Relaxed surfaces of Mo3Nb6Se6O38 (C2)

Miller indices refer to the conventional cell with roughly a = 12.9 Å, b = 7.3 Å, c = 15.9 Å, beta = 90.8°. A slab's termination, or an adsorbate's site, needn't be the most stable one. Unless it was free, the lattice is the bulk crystal's, which may come from another functional.

A (001) slab (3 Mo, 6 Nb, 38 O and 6 Se atoms), relaxed in r2SCAN+rVV10 with the first 31 atoms held:
53
Lattice="7.2577 0 0 -3.6288 6.4288 0 0 0 33.273" pbc="T T F"
O 0.048 0.446 11.827
O -1.321 2.824 11.85
O 1.34 2.879 11.922
O 4.987 0.516 13.412
O 2.355 0.582 13.448
O -0.001 4.709 13.392
Se 3.645 4.135 13.99
Se 0.033 6.235 14.171
O 2.335 3.385 14.731
O 4.958 3.376 14.73
O 3.662 5.649 14.787
O 1.358 1.057 16.247
O 5.94 1.097 16.284
O 0.048 3.517 16.306
Nb 1.882 2.73 16.596
Mo 3.384 6.224 16.636
Nb -1.747 3.29 16.677
O 3.677 2.503 16.967
O 2.311 4.923 16.989
O -2.271 4.963 17.026
O 0.033 0.371 18.486
O -1.294 2.635 18.542
O 1.33 2.644 18.543
Se 0.033 6.214 19.102
Se 0.017 1.885 19.283
O -1.274 5.438 19.825
O 3.628 1.311 19.881
O 1.358 5.504 19.861
O 4.969 3.141 21.351
O 2.308 3.196 21.423
O 3.677 5.574 21.446
O 0.055 2.129 7.339
Se 0.036 2.058 8.913
O 5.958 1.252 9.524
O 1.389 1.321 9.569
O -0.008 3.601 9.609
O 1.336 5.382 11.102
O 3.692 1.434 11.177
O -1.337 5.471 11.184
Nb 5.495 0.647 11.435
Mo -0.249 4.155 11.526
Nb 1.88 1.199 11.569
Mo 3.38 1.865 21.747
Nb -1.748 4.821 21.704
Nb 1.866 5.373 21.838
O 2.292 0.549 22.089
O 0.063 4.586 22.095
O 4.965 0.638 22.171
O 3.621 2.419 23.664
O -2.24 4.699 23.704
O 2.329 4.768 23.749
Se 3.665 3.962 24.36
O 3.684 3.891 25.934

A (001) slab (6 Mo, 12 Nb, 76 O and 12 Se atoms), relaxed in r2SCAN+rVV10 with the first 62 atoms held:
106
Lattice="7.2577 0 0 -3.6288 6.4288 0 0 0 49.2217" pbc="T T F"
O 1.358 1.057 16.247
O 5.94 1.097 16.284
O 0.048 3.517 16.306
Nb 1.882 2.73 16.596
Mo 3.384 6.224 16.636
Nb -1.747 3.29 16.677
O 3.677 2.503 16.967
O 2.311 4.923 16.989
O -2.271 4.963 17.026
O 0.033 0.371 18.486
O -1.294 2.635 18.542
O 1.33 2.644 18.543
Se 0.033 6.214 19.102
Se 0.017 1.885 19.283
O -1.274 5.438 19.825
O 3.628 1.311 19.881
O 1.358 5.504 19.861
O 4.969 3.141 21.351
O 2.308 3.196 21.423
O 3.677 5.574 21.446
Mo 3.363 1.871 21.724
Nb -1.746 4.808 21.685
Nb 1.869 5.398 21.821
O 2.304 0.569 22.069
O 4.948 0.631 22.15
O 0.051 4.631 22.075
O 0.061 1.919 23.339
O 3.621 2.431 23.643
O -2.253 4.705 23.684
O 2.331 4.768 23.731
Se 3.661 3.962 24.312
Se 0.032 1.853 24.91
O 5.96 1.047 25.49
O 1.376 1.111 25.538
O -0.008 3.385 25.579
O 3.69 3.897 25.883
O 3.68 1.184 27.147
O 1.32 5.184 27.072
O -1.324 5.247 27.153
Nb 5.498 0.417 27.401
Nb 1.883 1.008 27.537
Mo -0.266 3.945 27.497
O 0.048 0.242 27.776
O -1.321 2.62 27.798
O 1.34 2.674 27.871
O -0.001 4.505 29.34
O 4.987 0.312 29.361
O 2.355 0.378 29.397
Se 3.645 3.931 29.939
Se 0.033 6.031 30.12
O 2.335 3.181 30.68
O 4.958 3.172 30.678
O 3.662 5.445 30.735
O 1.358 0.852 32.196
O 5.94 0.893 32.233
O 0.048 3.312 32.255
Nb 1.882 2.526 32.544
Nb 5.511 3.085 32.626
Mo 3.384 6.02 32.585
O 3.677 2.299 32.916
O 2.311 4.718 32.938
O -2.271 4.759 32.975
O 0.057 2.115 7.332
Se 0.035 2.048 8.906
O 5.964 1.229 9.516
O 1.391 1.322 9.566
O -0.024 3.593 9.597
O 1.323 5.372 11.094
O 3.693 1.42 11.18
O -1.347 5.466 11.177
Nb 5.5 0.63 11.428
Mo -0.266 4.144 11.515
Nb 1.879 1.202 11.568
O 0.057 0.425 11.827
O -1.335 2.803 11.826
O 1.331 2.887 11.907
O 5.005 0.504 13.407
O 2.356 0.598 13.449
O -0.017 4.696 13.38
Se 3.646 4.133 13.968
Se 0.036 6.229 14.173
O 2.321 3.386 14.712
O 4.967 3.364 14.712
O 3.669 5.659 14.768
O 0.041 0.157 34.454
O -1.308 2.43 34.509
O 1.338 2.452 34.509
Se 0.036 6.015 35.049
Se 0.017 1.683 35.254
O 3.612 1.119 35.842
O -1.272 5.217 35.773
O 1.376 5.312 35.814
O 4.96 2.929 37.314
O 2.294 3.013 37.396
O 3.686 5.391 37.394
Mo 3.363 1.671 37.707
Nb -1.75 4.614 37.654
Nb 1.871 5.186 37.794
O 2.282 0.35 38.045
O 0.064 4.396 38.042
O 4.952 0.444 38.128
O 3.605 2.223 39.624
O -2.238 4.494 39.655
O 2.335 4.586 39.705
Se 3.664 3.767 40.316
O 3.686 3.701 41.89
